Relaxed structures from a DFT study of gaseous CH2ClI; name: chloroiodomethane

They can include metastable forms and fragments. An ion may have rearranged or come apart. Learned potentials proposed many of the starting structures.

The neutral form of CH2ClI (1 C, 1 Cl, 2 H and 1 I atoms, singlet), relaxed in ωB97X-D3(BJ):
5
pbc="F F F"
C 0.116 -0.066 -0.143
H 0.466 -1.092 -0.167
H 0.09 0.364 -1.139
Cl 1.202 0.886 0.863
I -1.873 -0.092 0.586

The cation of CH2ClI (1 C, 1 Cl, 2 H and 1 I atoms, charge +1, doublet), relaxed in ωB97X-D3(BJ):
5
pbc="F F F"
C 0.023 0.031 -0.303
H 0.882 0.515 -0.755
H -0.846 -0.076 -0.944
Cl 0.449 -1.471 0.493
I -0.509 1.001 1.509

The anion of CH2ClI (1 C, 1 Cl, 2 H and 1 I atoms, charge -1, doublet), relaxed in ωB97X-D3(BJ):
5
pbc="F F F"
C 0.559 -0.333 -0.206
H 0.652 -1.33 0.195
H -0.276 0.329 -0.008
Cl 1.898 0.256 -1.084
I -2.833 1.077 1.102
